Relaxed structures: amorphous SiO2/HfO2 with an oxide layer of 75% Cs and 25% Sc

Each slab has the added oxide between SiO2 below and HfO2 above. Learned potentials melted, quenched and relaxed it. DFT then relaxed only its middle, for up to 12 steps.

A slab (Cs6Hf24O102Sc2Si24), relaxed in r2SCAN:
158
Lattice="10.5 0 0 0 10.5 0 0 0 30" pbc="T T F"
O 3.676 7.601 5.172
O 3.082 10.198 5.306
O 5.307 5.463 5.387
O 2.122 2.226 5.469
O 2.661 4.949 5.462
O 0.123 4.007 5.664
O 5.762 9.239 5.679
Si 3.829 6.07 5.769
O 0.396 0.261 5.897
O 7.866 4.524 5.921
O 7.292 7.121 5.912
Si 4.127 9.036 5.851
Si 1.979 0.696 6.045
O 8.884 2.026 6.022
Si 1.704 3.715 6.025
O 8.358 9.813 5.976
Si 9.169 3.607 6.346
Si 6.698 5.622 6.268
Si 7.172 8.71 6.345
Si 9.377 0.523 6.474
O 3.804 6.419 7.352
O 4.008 9.13 7.468
O 2.336 0.606 7.639
O 1.901 3.538 7.628
O 6.119 5.39 7.82
O 9.402 3.874 7.931
O 7.287 8.563 7.979
O 9.405 0.626 8.101
O 8.967 6.445 8.215
Si 4.685 5.792 8.543
Si 3.455 10.267 8.463
Si 9.754 5.168 8.836
O 0.86 5.498 8.888
Si 8.414 7.812 8.889
O 4.608 0.813 8.986
Si 2.055 4.386 8.976
O 3.677 4.627 9.05
O 9.549 8.872 9.328
Si 9.62 10.488 9.549
O 2.853 9.451 9.731
O 4.872 6.758 9.797
O 0.489 0.34 10.332
O 9.389 4.756 10.344
O 7.708 7.266 10.259
O 8.463 0.66 10.427
O 1.809 3.73 10.434
Si 4.806 1.227 10.581
O 6.262 1.761 10.908
O 3.885 2.439 11.13
Si 3.243 9.372 11.303
Si 4.513 6.575 11.372
Si 2.998 3.721 11.543
O 4.499 10.391 11.47
Si 7.7 1.494 11.566
O 3.771 5.164 11.687
Si 7.463 7.017 11.841
O 3.59 7.856 11.772
O 8.243 2.986 11.905
Si 9.082 4.375 11.882
Si 0.622 0.187 11.959
O 5.911 6.606 12.152
O 2.031 9.904 12.227
O 8.299 5.715 12.413
O 9.938 9.75 12.494
O 7.769 8.37 12.614
O 0.577 1.625 12.659
O 7.67 0.553 12.875
O 10.344 4.146 12.87
O 2.38 3.477 13.007
Si 8.488 9.673 13.321
Si 0.863 2.999 13.508
Cs 0.374 7.326 14.332
O 8.679 9.464 14.834
O 0.898 2.792 15.063
Cs 4.274 2.655 15.204
O 1.088 5.629 16.339
Sc 1.003 3.812 17.01
Cs 8.196 5.833 17.007
Cs 9.076 0.439 17.135
Cs 4.311 5.969 17.082
Cs 2.39 0.26 17.335
O 2.832 3.248 17.576
O 9.713 3.432 17.718
Sc 1.04 6.826 17.945
O 2.608 7.984 17.889
O 9.932 7.952 17.872
O 1.241 4.911 19.221
O 4.594 1.99 19.469
O 7.875 1.972 19.485
O 0.974 2.217 19.509
O 7.834 7.22 19.542
O 4.616 4.505 19.566
O 7.842 4.489 19.587
O 4.626 7.225 19.582
O 4.549 9.735 19.566
O 7.918 9.722 19.577
O 1.029 9.895 19.551
Hf 2.838 3.221 19.671
Hf 9.587 3.17 19.719
O 1 7.422 19.891
Hf 2.851 8.415 19.918
Hf 9.63 8.397 19.859
Hf 6.223 3.135 20.039
Hf 6.236 8.419 20.07
Hf 4.469 0.598 21.081
Hf 7.998 0.573 21.103
Hf 0.985 0.671 21.056
Hf 1.028 5.807 21.113
Hf 4.517 5.817 21.129
Hf 7.961 5.829 21.114
O 2.773 1.723 21.165
O 9.69 1.699 21.216
O 9.655 6.918 21.301
O 6.236 1.704 21.438
O 9.825 4.417 21.407
O 2.834 6.941 21.364
O 2.717 4.414 21.468
O 6.247 6.969 21.495
O 9.708 9.692 21.533
O 6.228 4.415 21.611
O 2.782 9.715 21.555
O 6.242 9.691 21.599
O 0.997 0.316 23.225
O 4.497 0.319 23.22
O 7.987 0.318 23.222
O 0.998 5.568 23.23
O 4.501 5.57 23.232
O 7.99 5.569 23.233
O 1.001 3.039 23.419
O 4.498 3.042 23.424
O 7.996 3.042 23.421
O 1 8.289 23.421
O 4.502 8.288 23.424
O 7.999 8.288 23.421
Hf 2.75 4.155 23.712
Hf 6.247 4.159 23.715
Hf 9.749 4.155 23.71
Hf 2.752 9.403 23.705
Hf 6.249 9.405 23.705
Hf 9.748 9.403 23.707
Hf 0.999 1.566 24.808
Hf 4.497 1.564 24.808
Hf 7.995 1.568 24.807
Hf 1 6.818 24.813
Hf 4.501 6.817 24.818
Hf 7.998 6.819 24.817
O 2.751 0.269 25.178
O 6.244 0.271 25.179
O 9.741 0.271 25.178
O 2.746 2.711 25.238
O 6.247 2.713 25.238
O 9.75 2.712 25.231
O 2.749 5.521 25.187
O 6.246 5.522 25.195
O 9.75 5.521 25.185
O 2.75 7.963 25.235
O 6.252 7.966 25.24
O 9.749 7.964 25.236

A slab (Cs6Hf24O102Sc2Si24), relaxed in r2SCAN:
158
Lattice="10.5 0 0 0 10.5 0 0 0 30" pbc="T T F"
O 2.317 4.683 5.243
O 4.77 3.497 5.436
O 10.159 4.002 5.405
O 4.715 6.122 5.513
O 7.372 3.883 5.795
Si 3.841 4.795 5.835
O 1.594 2.268 6.016
Si 1.159 3.825 6.031
O 6.919 7.622 6.047
O 6.469 1.469 6.268
Si 6.066 3.047 6.319
O 2.811 0.039 6.389
Si 8.874 3.632 6.357
O 8.157 9.908 6.39
Si 5.41 7.195 6.523
O 8.982 2.022 6.65
O 4.389 8.449 6.591
O 9.612 7.793 6.803
Si 7.846 0.887 6.946
Si 8.081 8.376 6.931
Si 2.26 1.358 7.165
Si 3.17 9.232 7.282
O 3.602 4.779 7.434
O 1.856 8.238 7.449
O 1.033 4.197 7.618
O 8.996 4.578 7.679
O 5.712 3.369 7.891
Si 0.318 7.854 7.924
O 3.384 2.216 7.978
O 5.585 6.609 8.038
O 1.217 0.791 8.268
Si 4.162 3.597 8.377
O 7.768 0.681 8.531
Si 10.361 4.846 8.532
O 7.567 8.204 8.49
O 0.245 6.421 8.698
O 3.718 9.927 8.658
O 10.392 9.069 8.9
Si 6.338 7.45 9.231
Si 0.574 10.453 9.451
O 5.634 0.885 9.816
Si 7.203 1.248 9.925
O 3.885 3.918 9.905
O 5.466 8.624 9.918
O 7.699 2.802 10.031
O 10.129 4.142 9.96
Si 4.706 10.06 9.974
O 9.99 0.954 10.067
O 6.713 6.442 10.393
Cs 2.715 6.896 10.592
O 1.55 10.04 10.645
Si 8.866 3.59 10.859
O 7.837 0.518 11.267
O 4.151 10.162 11.489
Si 9.384 0.977 11.566
Si 4.123 3.807 11.563
O 5.662 4.352 11.631
O 8.268 4.869 11.586
Si 6.766 5.481 11.731
O 4.194 2.235 11.97
O 9.441 2.549 11.982
O 3.067 4.668 12.336
Cs 9.284 7.723 12.27
Si 1.333 9.977 12.302
O 10.251 0.053 12.542
Si 3.847 0.823 12.651
O 1.531 8.509 12.753
O 2.236 0.702 12.889
O 6.733 6.422 13.024
O 4.613 0.609 14.037
Cs 3.842 7.105 14.108
Cs 0.804 3.508 14.271
O 7 4.191 14.428
Si 7.316 5.718 14.507
O 8.881 6.188 14.578
O 6.46 6.569 15.596
O 5.908 9.517 15.642
O 3.102 9.644 15.636
Si 4.535 10.413 15.583
Cs 7.46 1.966 15.95
O 1.129 7.35 16.026
Sc 9.867 6.425 16.306
O 4.584 1.014 16.764
O 9.914 4.524 16.818
Hf 6.436 8.02 16.937
O 4.389 7.83 17.058
Hf 2.352 8.441 17.106
Cs 4.408 4.533 17.186
O 8.559 7.663 17.277
O 0.893 9.336 18.447
O 2.683 6.899 18.51
O 8.576 2.598 18.634
O 6.053 6.654 18.579
O 5.964 9.486 18.64
O 5.821 2.489 18.67
Hf 4.778 0.78 18.846
O 0.668 2.631 18.797
Hf 9.88 4.249 18.764
O 0.081 6.264 18.76
O 3.39 9.597 18.772
O 8.75 9.946 18.805
Hf 9.68 8.125 18.992
Hf 4.447 7.891 19.224
Hf 9.672 1.087 19.342
O 8.22 4.704 19.843
O 3.102 1.287 19.904
O 2.888 4.561 19.938
Hf 7.036 2.817 20.18
Hf 1.734 6.24 20.198
Hf 1.97 2.888 20.332
Hf 6.96 6.184 20.329
O 8.252 7.805 20.283
Hf 1.943 9.656 20.275
Sc 7.21 9.745 20.353
O 0.619 0.818 20.74
O 5.772 0.855 20.672
O 8.304 1.142 20.706
O 0.45 4.471 20.704
O 3.011 7.931 20.72
O 0.476 8.095 20.685
O 5.862 4.467 20.785
O 5.726 7.928 20.817
O 1.677 2.718 22.401
O 6.928 2.715 22.404
O 1.673 6.226 22.399
O 6.925 6.215 22.403
O 1.679 9.717 22.396
O 6.93 9.71 22.404
O 4.404 2.717 22.598
O 9.652 2.719 22.592
O 4.4 6.217 22.595
O 9.649 6.219 22.592
O 4.405 9.716 22.597
O 9.654 9.718 22.591
Hf 0.27 0.968 22.882
Hf 5.52 0.966 22.89
Hf 0.266 4.47 22.883
Hf 5.517 4.469 22.889
Hf 0.269 7.968 22.881
Hf 5.518 7.966 22.888
Hf 2.933 2.716 23.985
Hf 8.184 2.715 23.985
Hf 2.929 6.218 23.983
Hf 8.182 6.217 23.985
Hf 2.932 9.715 23.982
Hf 8.187 9.714 23.984
O 1.641 0.969 24.353
O 4.081 0.966 24.411
O 6.893 0.968 24.36
O 9.333 0.965 24.405
O 1.637 4.472 24.354
O 4.078 4.467 24.411
O 6.891 4.469 24.358
O 9.331 4.467 24.408
O 1.64 7.973 24.354
O 4.08 7.965 24.41
O 6.891 7.966 24.361
O 9.333 7.967 24.407

A slab (Cs6Hf24O102Sc2Si24), relaxed in r2SCAN:
158
Lattice="10.5 0 0 0 10.5 0 0 0 30" pbc="T T F"
O 1.498 8.148 5.139
O 9.318 9.075 5.241
O 4.139 8.991 5.268
O 6.758 9.815 5.508
O 3.448 6.298 5.559
Si 2.994 7.885 5.742
Si 0.307 8.926 5.93
O 0.81 10.486 6.033
Si 5.265 9.789 6.194
Si 8.231 9.89 6.167
O 5.073 0.924 6.369
O 8.931 0.849 6.558
O 4.364 3.748 6.599
O 0.397 2.699 6.811
Si 3.603 5.219 6.819
Si 0.012 1.104 6.921
Si 4.455 2.186 7.206
O 2.082 4.79 7.25
O 2.825 8.132 7.349
O 10.45 8.149 7.348
O 2.952 1.601 7.404
O 5.263 8.869 7.572
O 8.076 9.159 7.6
Si 1.056 3.74 7.92
O 4.382 6.175 7.927
O 8.307 6.559 8.019
Si 4.171 7.804 8.208
Si 9.045 8.014 8.178
O 0.596 0.721 8.419
O 5.297 2.321 8.605
Si 2.056 1.378 8.738
O 6.665 4.502 8.72
O 10.365 4.466 8.726
O 1.77 2.92 9.156
Si 7.652 5.695 9.238
Si 5.818 3.474 9.592
O 3.043 0.595 9.684
O 9.31 8.427 9.695
O 3.745 7.963 9.823
O 4.529 4.068 10.329
O 8.704 5.04 10.26
O 6.943 6.745 10.262
Si 10.093 4.237 10.38
O 1.197 8.272 10.7
Cs 6.632 10.156 10.66
O 6.78 2.99 10.8
Si 10.099 8.296 11.109
O 9.684 2.85 11.18
Si 2.785 8.337 11.166
Si 2.914 0.727 11.297
O 0.753 4.819 11.33
O 1.342 0.946 11.544
O 3.475 9.768 11.663
O 3.764 1.984 11.803
Si 4.098 3.586 11.832
Si 7.587 6.795 11.81
O 9.259 7.07 11.807
O 9.849 9.707 11.886
O 3.081 4.733 12.189
Si 6.869 3.698 12.299
O 7.34 5.254 12.43
Si 0.41 0.194 12.642
O 2.653 7.66 12.638
O 6.903 7.946 12.608
Si 9.419 2.758 12.83
Si 1.562 4.559 12.78
O 5.356 3.661 12.866
O 7.79 2.625 13.071
O 10 1.321 13.379
O 9.795 4.094 13.584
O 1.45 9.892 13.566
O 1.765 3.234 13.72
O 1.337 5.713 13.861
Si 1.662 8.212 13.927
O 0.094 7.882 14.026
Cs 5.071 6.456 14.346
Sc 9.8 6.041 14.43
Cs 7.992 9.316 14.923
O 2.513 8.169 15.273
Hf 1.659 4.279 15.588
O 8.488 6.542 15.764
O 3.067 5.445 16.074
O 0.087 5.309 16.19
Cs 1.066 0.205 16.438
O 1.536 3.01 17.107
Hf 2.806 7.245 17.138
O 4.837 7.623 17.071
Cs 8.569 3.043 17.466
Hf 9.518 6.569 17.575
O 0.677 7.7 17.583
O 8.163 8.261 17.693
Cs 4.748 0.433 17.998
Hf 6.306 7.395 18.358
O 2.793 8.899 18.436
O 2.6 5.881 18.639
O 7.609 5.827 18.654
O 7.564 0.653 18.927
Sc 1.66 3.849 18.9
O 10.414 5.082 18.918
O 10.378 10.31 19.095
Hf 8.428 9.387 19.396
O 3.579 3.76 19.467
Hf 1.227 8.698 19.584
O 6.548 8.764 19.708
O 6.868 3.28 19.766
O 5.276 6.39 19.815
O 9.771 7.667 19.855
O 1.772 2.094 20.26
Hf 6.844 5.058 20.426
Hf 3.418 5.783 20.442
O 5.155 1.393 20.744
Hf 7.296 1.536 20.677
O 9.162 2.286 20.696
Hf 10.489 5.966 20.726
O 1.79 7.158 20.738
Hf 0.13 0.993 20.759
Hf 3.669 2.575 21.035
O 1.683 4.669 21.159
O 8.691 5.092 21.239
O 1.479 9.937 21.195
O 8.671 10.224 21.238
O 4.961 4.415 21.335
O 3.41 0.812 22.845
O 6.93 0.814 22.85
O 3.426 6.065 22.848
O 6.908 6.067 22.85
O 10.427 6.069 22.845
O 10.425 0.819 22.85
O 3.419 3.535 23.031
O 6.915 3.541 23.037
O 10.42 3.546 23.047
O 3.423 8.788 23.039
O 6.927 8.792 23.047
O 10.425 8.792 23.037
Hf 1.673 4.659 23.328
Hf 5.165 4.661 23.332
Hf 8.668 4.657 23.33
Hf 1.674 9.909 23.331
Hf 5.173 9.903 23.329
Hf 8.677 9.91 23.336
Hf 3.417 2.072 24.426
Hf 6.918 2.075 24.428
Hf 10.421 2.073 24.434
Hf 3.422 7.321 24.432
Hf 6.921 7.321 24.434
Hf 10.425 7.325 24.428
O 1.669 0.781 24.806
O 5.168 0.781 24.792
O 8.675 0.782 24.807
O 1.674 6.031 24.8
O 5.167 6.029 24.811
O 8.67 6.031 24.796
O 1.674 3.223 24.857
O 5.165 3.221 24.857
O 8.663 3.222 24.856
O 1.672 8.473 24.858
O 5.172 8.471 24.859
O 8.677 8.471 24.86

A slab (Cs6Hf24O102Sc2Si24), relaxed in r2SCAN:
158
Lattice="10.5 0 0 0 10.5 0 0 0 30" pbc="T T F"
O 9.98 6.447 5.134
O 8.835 9.25 5.154
O 1.002 4.284 5.48
O 8.344 1.584 5.561
Si 9.176 7.733 5.772
O 4.013 0.08 5.935
O 3.7 4.014 5.897
O 8.813 4.104 5.875
O 5.351 8.254 5.928
O 2.123 1.965 6.001
Si 10.143 5.045 5.974
O 7.734 7.048 5.964
Si 8.335 0.041 6.083
O 6.27 3.27 6.146
Si 2.203 3.553 6.306
Si 7.845 2.907 6.396
O 1.362 9.98 6.359
O 6.756 10.362 6.423
O 5.545 5.747 6.516
Si 2.582 0.539 6.588
Si 6.294 7.138 6.645
Si 5.262 9.753 6.552
Si 5.084 4.227 6.714
O 10.095 8.07 7.069
O 9.394 0.018 7.338
Si 0.196 9.522 7.424
O 10.331 5.324 7.577
O 1.98 3.914 7.894
O 7.871 2.614 8.011
O 4.989 9.603 8.139
O 2.798 0.661 8.187
O 6.611 7.559 8.193
O 4.756 4.007 8.283
Si 0.583 4.335 8.623
O 10.26 2.956 8.796
O 0.914 9.46 8.873
Si 5.481 8.365 9.103
Si 8.671 3.155 9.273
O 8.404 4.759 9.404
O 4.162 7.468 9.415
Si 2.116 10.467 9.461
Si 4.4 3.865 9.859
O 1.027 4.981 10.012
O 3.216 2.787 10.184
O 1.314 1.006 10.411
O 8.045 2.176 10.431
O 3.381 10.018 10.398
O 3.802 5.184 10.54
O 6.093 8.804 10.54
O 5.763 3.513 10.656
Si 8.543 5.625 10.82
Si 3.687 6.749 10.795
O 9.857 6.716 10.831
Cs 8.921 9.685 10.874
O 2.105 7.084 11.141
O 5.661 1.024 11.153
Si 2.199 2.105 11.246
Si 0.819 6.088 11.177
Si 6.648 2.326 11.3
O 7.254 6.261 11.371
Si 4.275 0.274 11.592
O 9.212 4.322 11.617
O 4.632 7.167 12.039
O 1.107 2.931 12.054
Si 5.715 8.404 12.132
O 3.198 1.307 12.269
Si 10.429 3.918 12.582
O 4.681 9.622 12.617
O 0.753 5.356 12.659
O 7.117 2.633 12.809
O 6.908 8.407 13.16
O 8.717 0.678 13.611
O 9.665 3.172 13.775
Cs 1.182 9.46 13.816
Si 8.283 2.187 13.944
Cs 6.788 5.472 14.249
Sc 7.901 9.558 14.632
O 7.705 2.629 15.36
O 9.287 8.705 15.629
O 6.777 10.408 15.841
O 1.347 9.689 16.404
Cs 4.157 9.597 16.493
Cs 10.344 3.609 16.685
Hf 7.184 1.45 17.067
O 9.162 0.845 17.279
Hf 10.188 9.588 17.276
O 5.293 1.675 17.431
Cs 1.96 6.527 17.806
O 7.632 2.862 18.721
O 10.18 8.141 18.749
O 10.245 5.317 18.875
O 4.089 7.882 18.929
O 0.407 0.061 19.048
O 7.064 0.407 19.022
O 7.228 5.554 18.963
O 3.51 0.109 19.094
O 0.316 2.63 19.186
O 3.495 2.691 19.204
O 7.248 8.1 19.162
Hf 5.16 1.336 19.414
Sc 9.088 1.416 19.447
Hf 8.885 6.628 19.502
Hf 5.654 6.863 19.517
Hf 1.909 1.343 19.66
Hf 7.261 3.961 20.432
O 1.989 5.1 20.366
O 5.197 5.13 20.394
Hf 0.172 4.151 20.546
Hf 3.589 9.143 20.604
Hf 0.23 9.176 20.637
Hf 7.211 9.489 20.641
Hf 3.547 4.017 20.706
O 5.346 10.345 20.832
O 8.994 10.415 20.791
O 5.574 2.647 20.958
O 8.883 2.698 21.039
O 8.858 5.212 20.966
O 1.905 7.953 20.998
O 9.03 7.895 21.116
O 1.928 10.443 21.067
O 1.896 2.666 21.191
O 5.477 7.874 21.159
O 0.183 3.818 22.742
O 3.681 3.817 22.746
O 7.186 3.821 22.748
O 0.187 9.067 22.755
O 3.696 9.07 22.753
O 7.192 9.072 22.758
O 0.188 1.293 22.937
O 3.687 1.294 22.943
O 7.188 1.298 22.949
O 0.188 6.546 22.941
O 3.687 6.547 22.94
O 7.187 6.548 22.948
Hf 1.936 2.412 23.227
Hf 5.436 2.413 23.234
Hf 8.939 2.413 23.23
Hf 1.938 7.663 23.235
Hf 5.439 7.664 23.24
Hf 8.939 7.666 23.24
Hf 0.185 5.076 24.325
Hf 3.684 5.077 24.327
Hf 7.186 5.078 24.332
Hf 0.19 10.331 24.333
Hf 3.689 10.329 24.334
Hf 7.189 10.33 24.339
O 1.934 3.787 24.696
O 5.435 3.787 24.701
O 8.936 3.788 24.699
O 1.941 9.038 24.704
O 5.439 9.04 24.709
O 8.939 9.039 24.712
O 1.936 0.98 24.758
O 5.436 0.98 24.763
O 8.942 0.981 24.76
O 1.936 6.227 24.756
O 5.433 6.226 24.763
O 8.938 6.228 24.76

A slab (Cs6Hf24O102Sc2Si24), relaxed in r2SCAN:
158
Lattice="10.5 0 0 0 10.5 0 0 0 30" pbc="T T F"
O 6.786 10.088 5.177
O 1.712 0.873 5.305
O 9.535 0.22 5.382
O 4.285 0.281 5.37
O 4.627 8.132 5.436
O 7.779 2.079 5.736
O 3.583 2.873 5.729
O 4.343 5.45 5.684
O 2.183 6.984 5.752
Si 5.308 9.598 5.788
Si 8.001 0.454 5.915
Si 3.167 1.306 5.938
Si 0.483 0.132 6.117
Si 3.774 6.914 6.148
O 9.868 6.897 6.061
O 8.024 4.979 6.328
O 0.832 9.074 6.39
Si 4.42 4.039 6.512
Si 0.841 7.464 6.54
Si 7.532 3.424 6.66
O 5.934 3.531 6.718
Si 8.569 6.41 6.951
O 7.524 7.674 7.192
O 5.565 9.463 7.385
O 7.997 10.326 7.444
O 3.092 1.121 7.543
O 0.487 0.898 7.564
O 3.866 6.94 7.792
Si 7.041 9.083 7.946
O 8.294 2.97 8.012
O 3.903 4.361 8.026
O 1.005 6.893 8.063
Si 1.804 0.98 8.508
O 9.058 6.115 8.461
Si 3.947 5.738 8.899
Si 10.377 6.655 9.21
O 1.996 10.084 9.306
Si 8.394 2.489 9.524
O 1.828 2.179 9.587
O 6.921 9.072 9.568
O 5.317 6.003 9.761
O 9.626 1.484 9.91
O 10.243 8.11 9.918
O 2.796 5.576 10.04
O 7.081 1.696 10.078
O 4.374 9.409 10.303
O 8.462 3.832 10.419
O 0.106 5.593 10.394
Si 2.859 9.801 10.648
Si 5.891 9.247 10.833
Si 2.129 2.1 11.192
Si 9.986 1.014 11.441
Si 5.572 6.268 11.362
Si 0.406 8.496 11.353
O 2.048 8.58 11.369
O 2.904 0.698 11.493
O 3.013 3.38 11.597
Si 2.898 5.011 11.585
Si 7.134 1.428 11.693
O 5.884 7.844 11.657
O 10.429 9.989 11.661
O 6.26 0.039 11.808
O 6.899 5.492 11.836
O 0.676 2.006 11.941
Si 7.907 4.245 11.877
Si 0.044 5.72 12.018
O 4.261 5.699 12.153
O 8.616 1.094 12.28
O 6.994 2.938 12.391
O 10.399 7.322 12.372
O 1.554 5.305 12.454
O 9.296 4.819 12.601
Cs 4.234 9.312 14.641
O 3.361 7.177 16.009
Cs 0.779 7.806 16.074
O 2.855 0.712 16.198
Cs 0.519 2.509 16.494
Cs 7.236 0.705 16.672
Cs 3.737 4.072 16.862
Cs 8.005 5.88 16.993
O 0.316 5.322 17.353
O 5.194 9.183 17.695
Sc 3.871 7.464 17.816
Sc 3.571 0.205 17.87
O 5.098 1.664 18.008
O 5.379 6.078 18.017
O 2.271 8.979 18.267
Hf 0.621 5.451 19.236
O 2.498 6.44 19.205
O 10.087 0.405 19.296
O 9.808 3.581 19.301
O 10.359 7.525 19.311
O 7.278 0.359 19.387
O 2.146 0.8 19.419
O 1.853 3.704 19.449
O 7.432 7.43 19.425
O 7.084 3.866 19.492
Hf 6.132 9.08 19.544
O 4.618 3.914 19.569
Hf 0.802 9.264 19.616
Hf 5.761 2.167 19.803
Hf 5.786 5.597 19.884
Hf 0.546 2.14 19.959
O 4.772 7.689 20.1
O 4.751 10.473 20.118
O 9.64 5.581 20.819
Hf 8.515 0.331 21.016
Hf 3.18 3.909 21.017
Hf 8.487 3.858 20.953
Hf 3.091 7.095 21.029
Hf 8.701 7.383 20.975
Hf 3.197 0.535 21.124
O 9.741 9.166 21.189
O 4.335 2.187 21.286
O 2.113 9.079 21.268
O 9.632 2.068 21.363
O 4.369 5.567 21.39
O 7.119 2.054 21.456
O 1.8 5.543 21.517
O 7.197 5.628 21.477
O 7.141 9.142 21.454
O 1.823 2.143 21.566
O 3.028 0.346 23.153
O 8.277 0.343 23.152
O 3.028 3.849 23.154
O 8.279 3.845 23.151
O 3.028 7.348 23.153
O 8.277 7.344 23.151
O 0.5 0.347 23.349
O 5.748 0.345 23.347
O 0.499 3.845 23.35
O 5.75 3.844 23.348
O 0.5 7.347 23.348
O 5.749 7.344 23.346
Hf 1.612 2.096 23.637
Hf 6.862 2.095 23.633
Hf 1.613 5.598 23.637
Hf 6.863 5.595 23.634
Hf 1.614 9.097 23.636
Hf 6.862 9.095 23.634
Hf 4.276 0.344 24.738
Hf 9.526 0.344 24.738
Hf 4.277 3.845 24.739
Hf 9.525 3.844 24.737
Hf 4.276 7.344 24.737
Hf 9.525 7.344 24.737
O 2.978 2.098 25.111
O 8.228 2.097 25.109
O 2.978 5.601 25.113
O 8.228 5.596 25.11
O 2.979 9.098 25.112
O 8.228 9.095 25.109
O 0.17 2.094 25.161
O 5.421 2.094 25.16
O 0.169 5.595 25.159
O 5.421 5.594 25.159
O 0.17 9.095 25.161
O 5.422 9.094 25.157

A slab (Cs6Hf24O102Sc2Si24), relaxed in r2SCAN:
158
Lattice="10.5 0 0 0 10.5 0 0 0 31" pbc="T T F"
O 7.376 3.233 5.477
O 6.539 0.26 5.885
Si 7.037 1.801 6.262
O 9.09 5.178 6.377
O 6.461 5.6 6.431
Si 7.638 4.477 6.518
O 8.537 1.467 6.79
O 10.352 9.984 6.847
O 4.227 7.091 6.891
O 6.605 8.215 6.95
O 5.668 2.308 7.002
O 0.634 2.072 7.07
O 10.481 7.232 7.105
Si 6.073 9.755 7.102
O 4.453 9.65 7.239
Si 5.798 6.813 7.26
Si 9.944 0.983 7.377
O 2.06 8.692 7.372
O 3.15 3.108 7.467
O 0.946 4.693 7.479
Si 10.15 5.696 7.503
Si 0.469 8.68 7.622
Si 3.575 8.362 7.709
Si 1.544 3.213 7.808
O 7.687 3.846 8.016
Si 4.573 2.698 8.128
O 6.627 10.364 8.518
O 5.784 6.479 8.868
O 9.738 0.863 8.977
O 5.279 3.87 9.043
O 9.519 5.755 8.996
O 4.537 1.378 9.084
O 0.088 8.867 9.205
O 3.736 7.984 9.298
O 1.504 2.949 9.396
Si 6.876 3.673 9.4
Si 5.978 0.838 9.649
O 6.974 2.126 9.903
Si 0.159 10.375 9.893
Si 4.649 6.779 10.027
O 1.665 0.522 10.121
O 7.472 4.735 10.447
Si 8.903 5.515 10.439
O 3.568 5.614 10.413
Si 1.916 2.084 10.711
O 5.728 0.036 10.998
O 3.229 2.948 11.12
O 8.793 6.96 11.165
O 9.895 4.543 11.259
O 10.064 10.128 11.338
O 5.359 7.281 11.39
Si 3.353 4.512 11.668
O 1.136 1.96 12.137
Cs 2.26 8.223 12.127
O 1.786 4.959 12.272
O 7.84 0.466 12.475
Si 6.23 0.091 12.562
Si 0.208 4.783 12.637
O 4.452 4.652 12.746
Si 9.248 10.269 12.703
Si 8.802 7.161 12.783
Si 5.807 7.5 12.988
O 6.297 9.05 13.045
O 9.204 8.692 13.223
O 10.032 6.165 13.289
O 7.313 6.761 13.297
O 5.448 1.041 13.509
O 10.391 3.55 13.637
O 10.044 0.723 13.742
Si 0.563 2.035 13.692
Cs 6.924 3.521 13.666
O 4.697 7.3 14.078
O 1.467 1.933 14.982
Cs 2.967 5.19 15.106
Cs 3.828 10.218 15.322
Cs 8.11 9.204 15.982
O 8.769 3.285 16.377
O 3.573 2.785 16.619
O 6.363 4.29 16.82
Sc 1.638 2.057 17.093
O 8.626 5.843 17.12
Si 7.949 4.391 17.223
O 10.19 0.792 17.525
Cs 5.512 6.954 17.504
O 6.653 1.226 17.643
Hf 5.128 2.853 17.662
O 1.577 5.837 17.669
O 2.532 0.558 17.767
Sc 8.574 1.877 17.758
O 10.061 8.354 17.85
Hf 10.182 6.504 18.293
O 8.015 3.723 18.768
O 1.531 3.33 18.928
O 4.417 4.185 19.053
Hf 10.11 10.019 19.12
O 4.688 1.579 19.217
O 7.974 9.345 19.188
Hf 2.495 5.181 19.296
O 1.51 9.082 19.287
O 4.747 9.499 19.33
Hf 2.931 0.156 19.644
Hf 6.47 0.288 19.612
O 8.55 1.274 19.743
O 8.916 6.564 19.819
O 0.852 0.865 20.113
O 0.867 6.161 20.103
O 3.301 6.91 20.182
O 6.291 7.019 20.387
Hf 8.022 7.98 20.729
Hf 1.234 2.656 20.831
Hf 4.66 2.957 20.818
Hf 8.032 3.036 20.767
Hf 4.777 8.116 20.845
Hf 1.417 7.92 20.854
O 6.393 1.712 20.992
O 3.057 1.622 21.076
O 10.007 8.966 21.102
O 9.932 3.626 21.248
O 2.832 4.15 21.235
O 6.395 4.141 21.314
O 6.434 9.461 21.328
O 2.97 9.279 21.361
O 1.189 2.872 22.95
O 4.683 2.873 22.949
O 8.185 2.878 22.944
O 1.183 8.124 22.947
O 4.691 8.125 22.945
O 8.182 8.126 22.947
O 1.185 0.148 23.147
O 4.688 0.149 23.14
O 8.186 0.153 23.131
O 1.188 5.398 23.142
O 4.686 5.4 23.138
O 8.185 5.401 23.14
Hf 2.936 4.283 23.434
Hf 6.434 4.285 23.429
Hf 9.935 4.287 23.43
Hf 2.935 9.536 23.43
Hf 6.438 9.533 23.429
Hf 9.933 9.536 23.43
Hf 1.185 1.621 24.534
Hf 4.687 1.618 24.531
Hf 8.185 1.62 24.526
Hf 1.186 6.87 24.53
Hf 4.687 6.87 24.529
Hf 8.185 6.87 24.531
O 2.935 2.911 24.908
O 6.434 2.91 24.9
O 9.934 2.913 24.901
O 2.936 8.163 24.898
O 6.435 8.162 24.905
O 9.93 8.163 24.902
O 2.937 0.47 24.957
O 6.44 0.469 24.954
O 9.931 0.472 24.957
O 2.937 5.722 24.957
O 6.434 5.719 24.956
O 9.935 5.721 24.956
